Relaxed crystal structures

Fe2GeO5 (P-1), relaxed in r2SCAN:
{"group": "P-1", "cell": {"a": 5.916, "b": 7.557, "c": 8.374, "alpha": 74.13, "beta": 90.32, "gamma": 78.88}, "sites": [["Fe", "2i", 0.0405, 0.3331, 0.2968], ["Fe", "2i", 0.1336, 0.906, 0.3822], ["Fe", "2i", 0.3309, 0.1125, 0.0799], ["Fe", "2i", 0.4493, 0.7081, 0.6976], ["Ge", "2i", 0.2096, 0.7029, 0.0631], ["Ge", "2i", 0.316, 0.2895, 0.6663], ["O", "2i", 0.0349, 0.2941, 0.0568], ["O", "2i", 0.07, 0.2819, 0.5523], ["O", "2i", 0.1374, 0.8779, 0.6301], ["O", "2i", 0.1634, 0.8942, 0.1508], ["O", "2i", 0.2607, 0.4993, 0.7276], ["O", "2i", 0.2587, 0.5006, 0.2355], ["O", "2i", 0.3172, 0.1254, 0.3137], ["O", "2i", 0.3723, 0.1058, 0.8527], ["O", "2i", 0.4416, 0.7155, 0.9337], ["O", "2i", 0.4459, 0.7295, 0.4561]]}

Mg2VO3 (P-3m1), relaxed in r2SCAN:
{"group": "P-3m1", "cell": {"a": 2.969, "c": 7.431}, "sites": [["Mg", "2d", "1/3", "2/3", 0.3365], ["V", "1a", 0, 0, 0], ["O", "1b", 0, 0, 0.5], ["O", "2d", "1/3", "2/3", 0.8231]]}

In3VO6 (R-3), relaxed in r2SCAN:
{"group": "R-3", "cell": {"a": 8.99, "c": 10.617}, "sites": [["In", "18f", 0.0418, 0.2669, 0.2072], ["V", "3a", 0, 0, 0], ["V", "3b", 0, 0, 0.5], ["O", "18f", 0.024, 0.2058, 0.4027], ["O", "18f", 0.0263, 0.1853, 0.881]]}

In3VO6 (Ia-3), relaxed in r2SCAN:
{"group": "Ia-3", "cell": {"a": 9.979}, "sites": [["V", "8b", 0.25, 0.25, 0.25], ["In", "24d", 0.4648, 0, 0.25], ["O", "48e", 0.3842, 0.1612, 0.3793]]}

Gd6WO12 (R-3), relaxed in r2SCAN:
{"group": "R-3", "cell": {"a": 9.896, "c": 9.472}, "sites": [["Gd", "18f", 0.044, 0.2558, 0.6448], ["W", "3a", 0, 0, 0], ["O", "18f", 0.0339, 0.2242, 0.4013], ["O", "18f", 0.0386, 0.1808, 0.8893]]}

Gd2O3 (P-3m1), relaxed in r2SCAN:
{"group": "P-3m1", "cell": {"a": 3.726, "c": 5.902}, "sites": [["Gd", "2d", "1/3", "2/3", 0.2481], ["O", "2d", "1/3", "2/3", 0.6457], ["O", "1a", 0, 0, 0]]}
